Relaxed structures from a DFT study of these cases:
- an N dangling bond (backed by two Si) with added H near the interface of SiO2 on Si3N4
- an N dangling bond (backed by two Si) near the interface of SiO2 on Si3N4

They can include metastable forms and reference structures, such as a clean host or a free molecule. Learned potentials proposed many of the starting structures, and made any amorphous part.

A periodic cell (H10N81O75Si97, charge -1), relaxed in r2SCAN:
263
Lattice="11.3 0 0 0 11.3 0 0.0291 0.0511 25.4063" pbc="T T T"
O 6.292 10.158 0.133
Si 6.861 8.637 0.237
N 1.783 6.472 0.338
Si 3.201 9.74 0.299
O 10.494 10.598 0.31
O 8.996 5.899 0.363
N 10.708 7.87 0.418
Si 9.617 2.264 0.68
O 4.985 5.938 0.786
N 4.176 8.377 0.805
O 11.071 2.957 0.925
N 1.661 9.274 0.864
Si 1.139 2.024 1.057
Si 6.114 4.813 1.08
N 3.763 11.158 1.078
N 8.293 3.113 1.288
Si 3.466 3.84 1.327
Si 5.496 10.927 1.277
Si 9.999 6.625 1.407
N 6.253 1.056 1.611
O 2.544 2.548 1.668
N 5.077 3.527 1.723
N 9.245 0.875 1.81
N 6.618 7.98 1.822
Si 10.605 11.136 1.875
N 11.193 5.516 1.998
Si 1.515 6.141 1.962
Si 7.762 1.611 2.071
N 0.66 0.892 2.213
N 2.705 4.973 2.337
N 7.1 5.298 2.426
Si 5.018 8.428 2.369
Si 1.291 9.201 2.566
Si 5.506 2.171 2.725
Si 8.027 3.909 2.803
N 10.966 9.777 2.84
N 5.192 10.069 2.792
N 9.139 7.126 2.891
H 10.254 9.061 2.942
Si 3.741 11.034 2.88
Si 7.383 6.941 2.952
N 1.464 7.553 3.069
N 7.064 2.561 3.407
Si 10.967 4.631 3.458
H 3.607 6.901 3.463
N 2.368 10.195 3.499
N 4.291 1.281 3.627
N 0.864 3.438 3.737
N 9.479 3.861 3.738
N 4.391 7.496 3.679
Si 0.689 1.706 3.83
Si 2.369 4.256 3.855
H 9.71 1.897 4.105
N 10.442 1.288 4.435
Si 9.645 6.74 4.536
N 11.147 6.012 4.637
N 6.809 7.397 4.575
N 2.401 5.683 4.734
Si 1.329 6.936 4.729
N 1.944 1.151 4.893
N 3.417 3.538 4.995
Si 3.506 1.875 5.108
N 8.425 5.574 5.106
Si 1.877 10.723 5.093
H 7.402 2.476 5.206
Si 5.225 7.222 5.159
Si 9.016 4.041 5.465
N 0.308 10.418 5.656
Si 10.262 0.32 5.776
N 9.254 7.799 5.844
Si 7.772 6.865 5.921
N 8.055 2.725 5.957
Si 3.286 5.004 5.973
N 4.85 5.678 6.017
N 1.831 7.716 6.213
N 3.061 10.151 6.223
N 8.9 10.696 6.271
H 10.829 5.03 6.394
H 5.537 10.696 6.374
N 5.048 8.289 6.547
N 4.157 1.548 6.677
N 10.153 4.326 6.667
Si 3.339 8.533 6.802
Si 9.28 9.102 6.901
Si 4.274 11.142 6.953
N 10.73 0.871 7.296
N 2.249 5.185 7.376
Si 5.78 5.282 7.432
N 6.991 6.566 7.392
Si 0.347 10.654 7.368
Si 7.456 2.496 7.55
N 6.05 3.555 7.636
N 7.681 9.174 7.741
Si 1.798 6.81 7.754
Si 7.965 10.915 7.758
N 6.774 0.883 7.896
Si 6.313 8.149 7.861
N 10.748 9.306 7.945
N 1.623 0.222 8.132
Si 4.656 2.568 8.084
N 0.57 3.169 8.278
Si 10.238 3.807 8.261
N 3.151 7.692 8.323
Si 0.516 1.503 8.414
N 8.914 2.723 8.5
Si 1.931 4.086 8.651
N 4.208 10.852 8.673
N 4.89 5.554 8.845
N 3.253 3.12 8.88
N 0.556 6.975 8.951
Si 5.649 0.38 9.228
N 8.85 11.199 9.193
Si 0.227 8.637 9.311
Si 2.589 10.977 9.423
Si 4.285 7.025 9.453
N 5.597 8.162 9.452
Si 9.386 1.486 9.609
N 10.209 4.853 9.611
H 5.24 4.981 9.604
N 5.082 1.873 9.691
N 1.701 9.559 9.859
N 11.076 1.27 9.97
H 9.303 4.999 10.035
N 1.672 4.85 10.186
Si 0.206 5.776 10.238
N 6.451 10.666 10.283
Si 3.557 2.311 10.412
N 2.409 1.011 10.642
Si 8.022 11.214 10.699
H 8.901 7.105 10.791
Si 5.892 9.144 10.848
N 10.905 8.742 10.891
N 8.423 1.625 10.997
N 3.851 6.483 11.041
Si 0.654 0.872 11.375
Si 2.898 5.024 11.379
Si 1.173 9.236 11.471
N 3.658 3.476 11.716
Si 9.893 7.638 11.753
O 7.115 8.681 11.808
N 11.111 6.327 11.863
N 4.506 9.143 11.911
N 8.785 10.785 12.173
Si 3.773 7.635 12.327
N 1.002 10.705 12.272
N 2.041 8.028 12.395
Si 9.109 1.173 12.488
N 10.814 1.623 12.594
O 2.181 5.427 12.793
Si 1.119 6.656 12.933
O 5.627 4.69 12.958
Si 7.831 9.633 12.989
N 6.231 10.941 13.023
Si 4.571 3.462 13.239
N 9.274 8.303 13.165
Si 4.722 10.226 13.297
O 5.456 2.155 13.504
O 3.354 11.124 13.479
O 8.096 1.615 13.694
N 4.641 7.02 13.767
Si 1.791 10.766 13.779
Si 6.568 1.043 13.902
Si 5.965 5.9 13.979
Si 0.159 1.894 14.128
O 7.418 6.641 14.077
O 1.218 3.106 14.21
O 0.792 6.939 14.508
Si 8.44 7.87 14.546
O 1.003 0.594 14.598
O 3.652 3.662 14.609
N 7.598 9.364 14.718
O 1.611 9.466 14.698
N 4.857 9.528 14.899
O 10.316 2.173 15.22
Si 4.514 7.913 15.25
Si 2.295 3.261 15.423
O 6.04 5.092 15.405
Si 1.537 8.05 15.447
O 6.421 0.509 15.454
Si 6.319 10.163 15.593
O 3.041 7.603 15.837
O 9.295 7.668 15.903
O 2.459 1.846 16.262
O 5.611 7.394 16.362
O 1.609 4.342 16.483
Si 6.315 5.97 16.732
Si 10.301 1.951 16.809
O 10.532 5.689 16.858
O 0.821 8.244 16.88
O 8.791 1.561 17.159
Si 9.354 6.734 17.205
O 6.173 9.955 17.227
O 0.115 0.875 17.252
O 7.848 6.098 17.268
Si 1.724 0.861 17.377
Si 0.287 4.612 17.426
O 2.022 10.545 17.524
O 10.713 3.277 17.61
O 5.523 5.195 17.877
Si 1.239 9.229 18.104
O 4.704 2.813 18.39
Si 8.002 1.784 18.536
O 7.308 3.25 18.608
O 9.695 7.471 18.636
Si 5.857 10.767 18.584
O 4.407 0.175 18.747
O 6.867 0.696 18.705
O 2.277 1.566 18.74
Si 5.835 3.912 18.78
O 11.118 9.682 18.754
O 0.656 5.101 18.914
Si 3.847 1.648 19.127
O 2.102 8.354 19.202
Si 9.992 8.806 19.525
O 9.082 1.487 19.699
O 8.572 9.541 19.754
O 6.042 9.836 19.914
O 3.845 6.514 20.225
O 5.761 4.551 20.261
Si 0.755 4.955 20.514
Si 2.521 7.436 20.486
O 3.939 2.097 20.681
O 1.841 3.779 20.75
Si 7.379 9.825 20.829
O 1.331 6.417 20.972
O 10.598 8.706 21.048
Si 4.844 5.574 21.115
Si 8.983 0.972 21.226
O 10.655 4.532 21.284
Si 3.141 3.215 21.526
O 7.683 11.304 21.477
O 10.255 0.044 21.592
O 2.907 8.432 21.722
O 8.96 2.386 22.029
O 3.98 4.522 22.008
O 5.788 6.517 22.001
O 7.269 8.699 21.996
Si 10.841 9.931 22.114
O 1.123 10.236 22.337
Si 10.036 3.536 22.45
O 2.66 2.427 22.829
Si 6.809 7.403 22.875
Si 2.193 9.189 22.948
O 11.277 2.664 22.992
O 8.095 6.492 23.282
O 10.132 9.455 23.485
Si 1.398 2.919 23.677
O 9.318 4.319 23.684
O 1.44 4.603 23.744
O 1.271 8.136 23.78
O 3.663 6.549 23.998
O 3.212 9.828 24.051
Si 8.325 5.36 24.433
N 6.102 7.796 24.387
Si 2.527 5.502 24.571
H 9.517 1.832 24.715
O 1.484 1.862 24.906
O 6.906 4.772 25.013
Si 4.691 7.177 25.125
Si 9.954 9.275 25.075
O 3.348 4.242 25.182
O 8.432 8.897 25.34
Si 1.064 7.992 25.372

A periodic cell (H10N81O75Si97, charge +1), relaxed in r2SCAN:
263
Lattice="11.3 0 0 0 11.3 0 0.0291 0.0511 25.4063" pbc="T T T"
O 6.306 10.141 0.132
Si 6.877 8.622 0.232
N 1.8 6.468 0.33
Si 3.212 9.73 0.293
O 10.513 10.586 0.31
O 8.993 5.895 0.375
N 10.722 7.864 0.423
Si 9.638 2.247 0.663
O 4.992 5.935 0.797
N 4.189 8.367 0.808
O 11.082 2.949 0.937
N 1.675 9.265 0.866
Si 1.154 2.017 1.046
Si 6.117 4.804 1.072
N 3.775 11.145 1.083
N 8.302 3.087 1.261
Si 3.479 3.828 1.314
Si 5.507 10.911 1.269
Si 10.017 6.614 1.396
N 6.261 1.039 1.605
O 2.554 2.541 1.672
N 5.088 3.516 1.724
N 9.268 0.865 1.822
N 6.636 7.969 1.832
Si 1.537 6.133 1.948
Si 10.626 11.12 1.866
Si 7.774 1.586 2.049
N 11.213 5.512 1.994
N 0.674 0.885 2.214
N 2.725 4.966 2.333
N 7.11 5.276 2.428
Si 5.032 8.413 2.362
Si 1.307 9.19 2.56
Si 5.521 2.158 2.715
Si 8.038 3.881 2.763
N 10.984 9.769 2.85
N 5.205 10.053 2.795
Si 7.404 6.917 2.93
N 9.155 7.088 2.913
H 10.272 9.05 2.925
Si 3.757 11.02 2.875
N 1.486 7.542 3.067
N 7.086 2.541 3.397
Si 10.985 4.623 3.438
H 3.649 6.863 3.452
N 2.384 10.182 3.502
N 4.308 1.266 3.629
N 0.879 3.434 3.743
N 9.482 3.868 3.714
N 4.421 7.471 3.683
Si 0.707 1.702 3.818
Si 2.389 4.246 3.843
H 9.688 1.721 3.97
N 10.464 1.302 4.454
Si 9.679 6.729 4.547
N 11.175 5.995 4.646
N 6.846 7.301 4.598
N 2.429 5.671 4.733
Si 1.355 6.922 4.71
N 1.953 1.145 4.901
N 3.433 3.521 4.995
Si 3.525 1.857 5.099
Si 1.892 10.716 5.08
H 7.403 2.424 5.197
N 8.502 5.539 5.22
Si 5.242 7.164 5.153
Si 9.042 3.949 5.422
N 0.329 10.403 5.662
Si 10.283 0.305 5.768
N 9.27 7.79 5.855
N 8.053 2.677 5.954
Si 3.301 4.976 5.965
N 4.866 5.651 6.037
Si 7.807 6.844 5.968
N 1.851 7.705 6.204
N 3.078 10.145 6.225
H 10.919 4.893 6.312
N 8.919 10.685 6.273
H 5.555 10.648 6.421
N 10.219 4.219 6.613
N 5.062 8.242 6.553
N 4.183 1.529 6.679
Si 3.343 8.529 6.782
Si 9.306 9.094 6.905
Si 4.287 11.129 6.968
N 10.748 0.862 7.292
N 2.265 5.173 7.372
N 7.005 6.55 7.428
Si 0.373 10.644 7.364
Si 7.459 2.478 7.55
Si 5.793 5.262 7.456
N 6.061 3.538 7.652
Si 1.811 6.801 7.734
N 7.697 9.161 7.748
Si 7.98 10.897 7.749
N 6.796 0.863 7.921
Si 6.337 8.132 7.884
N 10.766 9.303 7.948
N 1.638 0.212 8.146
Si 4.665 2.547 8.088
N 0.568 3.17 8.281
Si 10.234 3.8 8.253
N 3.165 7.695 8.317
Si 0.529 1.491 8.408
N 8.917 2.715 8.509
Si 1.953 4.081 8.645
N 4.22 10.841 8.692
N 3.255 3.093 8.878
N 4.89 5.542 8.86
N 0.577 6.967 8.933
Si 5.66 0.369 9.245
N 8.882 11.175 9.188
Si 0.245 8.623 9.303
Si 2.605 10.975 9.439
Si 4.288 7.016 9.46
N 5.606 8.147 9.473
Si 9.4 1.472 9.609
N 10.2 4.883 9.565
H 5.233 4.971 9.625
N 5.092 1.862 9.706
N 1.715 9.546 9.866
N 11.092 1.282 9.969
H 9.308 4.993 10.027
N 1.68 4.836 10.172
Si 0.222 5.767 10.21
N 6.469 10.64 10.292
Si 3.567 2.31 10.426
N 2.416 1.007 10.662
Si 8.051 11.165 10.684
H 8.849 7.136 10.891
N 10.913 8.726 10.879
Si 5.858 9.139 10.86
N 8.433 1.564 11.003
N 3.837 6.5 11.042
Si 0.66 0.874 11.387
Si 2.897 5.028 11.374
Si 1.17 9.226 11.481
N 3.662 3.489 11.714
N 11.139 6.3 11.825
Si 9.938 7.615 11.774
O 7.035 8.729 11.926
N 4.455 9.184 11.914
N 8.715 10.73 12.229
Si 3.746 7.648 12.333
N 0.984 10.7 12.272
N 2.023 8.021 12.402
Si 9.1 1.154 12.514
N 10.792 1.601 12.599
O 2.187 5.425 12.787
O 5.603 4.755 12.931
Si 1.113 6.64 12.947
Si 7.452 9.904 13.017
N 6.107 11.053 13.028
Si 4.541 3.542 13.26
N 9.607 8.163 13.31
Si 4.614 10.258 13.318
O 3.278 11.157 13.532
O 5.433 2.243 13.563
O 8.062 1.608 13.695
N 4.639 7.061 13.761
Si 1.712 10.757 13.816
Si 6.002 5.965 13.937
Si 6.517 1.138 13.961
O 7.425 6.769 13.953
Si 0.124 1.894 14.147
O 1.221 3.07 14.173
O 0.823 6.89 14.528
Si 8.466 7.949 14.513
O 0.904 0.56 14.635
O 3.616 3.739 14.616
O 1.587 9.43 14.685
N 7.558 9.427 14.663
N 4.856 9.546 14.899
O 10.271 2.213 15.208
O 6.151 5.147 15.341
Si 4.506 7.915 15.265
Si 2.259 3.284 15.42
O 6.38 0.529 15.473
Si 1.52 8.029 15.469
Si 6.293 10.19 15.655
O 3.041 7.622 15.854
O 9.145 7.774 15.968
O 2.438 1.862 16.235
O 5.63 7.406 16.339
O 1.531 4.351 16.451
Si 6.333 5.973 16.721
Si 10.247 2 16.808
O 10.514 5.783 16.823
O 0.802 8.253 16.886
O 8.751 1.553 17.15
Si 9.316 6.788 17.229
O 0.09 0.962 17.259
O 7.836 6.097 17.316
O 6.154 9.958 17.258
Si 1.697 0.897 17.372
Si 0.22 4.663 17.407
O 1.977 10.576 17.487
O 10.591 3.362 17.573
O 5.48 5.156 17.783
Si 1.214 9.261 18.103
O 4.691 2.799 18.361
Si 7.978 1.791 18.541
O 7.286 3.257 18.589
Si 5.833 10.775 18.632
O 6.839 0.704 18.709
O 2.264 1.587 18.728
Si 5.809 3.913 18.744
O 9.678 7.502 18.657
O 11.092 9.717 18.74
O 4.377 0.167 18.76
O 0.613 5.115 18.896
Si 3.832 1.654 19.124
O 2.091 8.398 19.192
Si 9.981 8.842 19.538
O 9.062 1.494 19.697
O 8.56 9.572 19.769
O 6.03 9.842 19.947
O 5.736 4.595 20.202
O 3.84 6.555 20.205
Si 0.742 4.976 20.499
Si 2.51 7.466 20.472
O 3.936 2.12 20.667
O 1.836 3.805 20.728
O 1.321 6.44 20.943
Si 7.375 9.842 20.856
O 10.609 8.739 21.047
Si 4.835 5.604 21.087
Si 8.972 0.991 21.231
O 10.654 4.55 21.287
Si 3.136 3.242 21.507
O 7.671 11.325 21.494
O 10.245 0.067 21.603
O 2.895 8.455 21.713
O 8.953 2.41 22.024
O 3.978 4.549 21.983
O 5.794 6.528 21.983
O 7.28 8.71 22.017
Si 10.841 9.958 22.12
Si 10.039 3.548 22.446
O 1.119 10.265 22.362
O 2.664 2.446 22.811
Si 6.817 7.399 22.867
Si 2.191 9.205 22.945
O 11.275 2.666 22.986
O 8.1 6.485 23.28
O 10.127 9.457 23.484
Si 1.4 2.92 23.661
O 9.335 4.315 23.702
O 1.442 4.603 23.745
O 1.276 8.142 23.776
O 3.677 6.544 23.993
O 3.222 9.823 24.053
Si 8.332 5.356 24.43
N 6.117 7.779 24.392
Si 2.54 5.495 24.556
H 9.554 1.793 24.706
O 1.495 1.864 24.897
O 6.914 4.768 25.016
Si 4.702 7.166 25.12
Si 9.964 9.266 25.069
O 3.363 4.237 25.175
Si 1.077 7.985 25.364
O 8.45 8.885 25.366

A periodic cell (H10N81O75Si97, charge +2, net moment 1 μB), relaxed in r2SCAN:
263
Lattice="11.3 0 0 0 11.3 0 0.0291 0.0511 25.4063" pbc="T T T"
O 6.312 10.14 0.131
Si 6.883 8.622 0.224
N 1.809 6.471 0.327
Si 3.214 9.733 0.287
O 10.518 10.585 0.304
O 8.992 5.891 0.381
N 10.728 7.865 0.426
Si 9.649 2.245 0.656
O 4.993 5.941 0.8
N 4.195 8.37 0.804
N 1.679 9.265 0.867
Si 1.156 2.021 1.048
O 11.084 2.956 0.951
Si 6.112 4.805 1.062
N 3.775 11.147 1.082
N 8.304 3.075 1.244
Si 3.481 3.829 1.312
Si 5.506 10.908 1.262
Si 10.026 6.611 1.386
N 6.259 1.037 1.599
O 2.552 2.547 1.684
N 5.089 3.517 1.725
N 9.276 0.863 1.838
N 6.646 7.971 1.834
Si 1.549 6.137 1.942
Si 10.636 11.113 1.854
Si 7.774 1.578 2.035
N 11.223 5.519 1.994
N 0.671 0.891 2.222
N 2.735 4.971 2.337
Si 5.04 8.418 2.348
N 7.113 5.269 2.424
Si 1.312 9.192 2.557
Si 5.523 2.157 2.708
Si 8.039 3.87 2.737
N 5.209 10.052 2.796
Si 7.412 6.907 2.913
N 9.16 7.071 2.926
H 10.277 9.049 2.909
N 10.988 9.771 2.853
Si 3.761 11.019 2.869
N 1.497 7.544 3.07
N 7.093 2.537 3.388
Si 10.992 4.626 3.429
H 3.645 6.882 3.444
N 2.388 10.184 3.504
N 4.311 1.266 3.629
N 9.478 3.888 3.697
N 4.442 7.458 3.673
H 9.7 1.488 3.818
Si 0.705 1.71 3.821
N 0.884 3.444 3.756
Si 2.399 4.251 3.843
N 10.454 1.339 4.472
Si 9.698 6.738 4.551
N 6.868 7.236 4.609
N 2.443 5.677 4.739
N 11.185 5.993 4.655
Si 1.363 6.924 4.705
N 1.95 1.152 4.908
N 3.439 3.523 5.005
Si 3.529 1.854 5.095
Si 5.253 7.119 5.127
Si 1.889 10.723 5.073
H 7.402 2.377 5.19
N 8.55 5.51 5.302
Si 9.048 3.878 5.388
N 0.333 10.397 5.665
Si 10.286 0.305 5.764
N 9.276 7.783 5.866
N 8.044 2.644 5.951
Si 3.293 4.969 5.974
Si 7.821 6.841 5.997
N 4.865 5.655 6.06
N 1.845 7.705 6.209
N 3.082 10.149 6.223
H 10.911 4.895 6.278
N 8.92 10.68 6.27
H 5.552 10.588 6.453
N 10.2 4.237 6.603
N 5.046 8.202 6.561
N 4.195 1.517 6.675
Si 3.313 8.54 6.775
Si 9.322 9.099 6.906
Si 4.287 11.124 6.982
N 10.748 0.863 7.287
N 2.269 5.176 7.379
Si 0.375 10.651 7.365
Si 5.798 5.253 7.48
N 7.006 6.547 7.451
Si 7.454 2.466 7.553
N 6.059 3.534 7.651
Si 1.81 6.795 7.734
N 7.708 9.157 7.752
Si 7.989 10.902 7.755
N 6.792 0.856 7.919
Si 6.373 8.122 7.939
N 10.775 9.301 7.945
Si 4.658 2.538 8.088
N 1.637 0.22 8.151
N 0.55 3.187 8.243
Si 10.218 3.808 8.264
N 3.182 7.694 8.31
Si 0.522 1.501 8.403
N 8.91 2.718 8.511
Si 1.943 4.078 8.647
N 4.22 10.838 8.703
N 3.246 3.089 8.873
N 4.89 5.54 8.873
N 0.59 6.968 8.939
N 8.891 11.171 9.187
Si 5.665 0.367 9.255
Si 0.255 8.63 9.299
Si 2.604 10.984 9.447
Si 4.295 7.012 9.482
N 5.614 8.142 9.498
Si 9.4 1.471 9.617
N 10.182 4.911 9.556
H 5.203 4.953 9.639
N 5.088 1.862 9.703
N 1.733 9.534 9.858
N 11.095 1.307 9.969
H 9.316 4.941 10.076
N 1.667 4.827 10.175
Si 0.219 5.767 10.214
N 6.479 10.633 10.292
Si 3.565 2.311 10.433
N 2.415 1.01 10.664
Si 8.066 11.149 10.688
H 8.82 7.172 10.89
N 10.914 8.743 10.87
Si 5.848 9.15 10.887
N 8.438 1.547 11.011
N 3.824 6.503 11.048
Si 0.653 0.885 11.394
Si 2.887 5.024 11.381
Si 1.18 9.232 11.482
N 3.662 3.495 11.712
Si 9.946 7.623 11.733
N 11.119 6.305 11.828
N 4.439 9.197 11.919
O 7.024 8.742 11.955
N 8.719 10.705 12.24
Si 3.745 7.654 12.344
N 0.979 10.704 12.266
N 2.015 8.016 12.394
Si 9.099 1.141 12.525
N 10.786 1.602 12.602
O 2.165 5.419 12.784
O 5.598 4.773 12.919
Si 1.107 6.642 12.951
Si 7.409 9.951 13.027
N 6.078 11.083 13.027
Si 4.541 3.56 13.268
N 9.651 8.168 13.324
Si 4.594 10.274 13.339
O 3.261 11.178 13.529
O 5.439 2.27 13.576
O 8.059 1.596 13.701
N 4.635 7.069 13.758
Si 1.702 10.765 13.819
Si 6 5.981 13.93
O 7.437 6.783 13.926
Si 6.507 1.154 13.976
Si 0.118 1.9 14.154
O 1.227 3.064 14.164
O 0.797 6.904 14.522
Si 8.423 7.971 14.533
O 0.88 0.554 14.638
O 3.609 3.758 14.614
O 1.586 9.426 14.669
N 7.565 9.458 14.659
N 4.841 9.558 14.906
O 10.266 2.231 15.21
O 6.167 5.162 15.327
Si 4.497 7.927 15.264
Si 2.256 3.285 15.42
O 6.368 0.536 15.481
Si 1.513 8.034 15.471
Si 6.275 10.197 15.664
O 3.031 7.611 15.841
O 9.158 7.761 15.943
O 2.438 1.86 16.225
O 5.63 7.412 16.326
O 1.52 4.348 16.447
Si 6.33 5.979 16.717
Si 10.242 2.004 16.812
O 10.513 5.784 16.821
O 0.794 8.263 16.883
O 8.748 1.549 17.149
Si 9.318 6.789 17.228
O 0.09 0.969 17.252
O 7.832 6.115 17.309
O 6.153 9.957 17.263
Si 1.696 0.901 17.369
Si 0.216 4.661 17.412
O 1.976 10.58 17.479
O 10.581 3.365 17.581
O 5.476 5.153 17.767
Si 1.212 9.269 18.104
O 4.688 2.799 18.356
Si 7.974 1.792 18.54
O 7.283 3.259 18.579
O 9.678 7.517 18.644
Si 5.828 10.777 18.638
O 6.835 0.705 18.71
O 2.262 1.593 18.723
Si 5.805 3.913 18.736
O 11.091 9.728 18.738
O 4.372 0.167 18.759
O 0.612 5.117 18.898
Si 3.83 1.655 19.122
O 2.087 8.4 19.188
Si 9.98 8.853 19.533
O 9.056 1.5 19.698
O 8.558 9.578 19.769
O 6.027 9.842 19.952
O 5.734 4.601 20.192
O 3.841 6.56 20.203
Si 0.743 4.978 20.501
Si 2.509 7.469 20.467
O 3.935 2.122 20.665
O 1.832 3.805 20.735
O 1.323 6.443 20.944
Si 7.374 9.846 20.857
O 10.61 8.743 21.041
Si 4.835 5.606 21.081
Si 8.967 0.995 21.231
O 10.654 4.554 21.293
Si 3.138 3.243 21.506
O 7.669 11.328 21.497
O 10.241 0.072 21.605
O 2.894 8.46 21.709
O 8.951 2.412 22.028
O 3.979 4.552 21.981
O 5.797 6.524 21.983
O 7.284 8.712 22.018
Si 10.84 9.963 22.113
Si 10.04 3.547 22.445
O 1.116 10.27 22.365
O 2.669 2.449 22.814
Si 6.822 7.397 22.859
Si 2.191 9.21 22.938
O 11.274 2.663 22.99
O 8.106 6.486 23.282
O 10.127 9.453 23.478
Si 1.401 2.918 23.657
O 9.341 4.309 23.712
O 1.441 4.602 23.75
O 1.279 8.146 23.775
O 3.682 6.544 23.99
O 3.223 9.825 24.051
Si 8.335 5.354 24.426
N 6.125 7.776 24.391
Si 2.544 5.494 24.548
H 9.579 1.768 24.709
O 1.494 1.869 24.903
O 6.916 4.768 25.017
Si 4.706 7.168 25.112
Si 9.969 9.264 25.059
O 3.368 4.24 25.176
Si 1.083 7.986 25.36
O 8.459 8.885 25.378
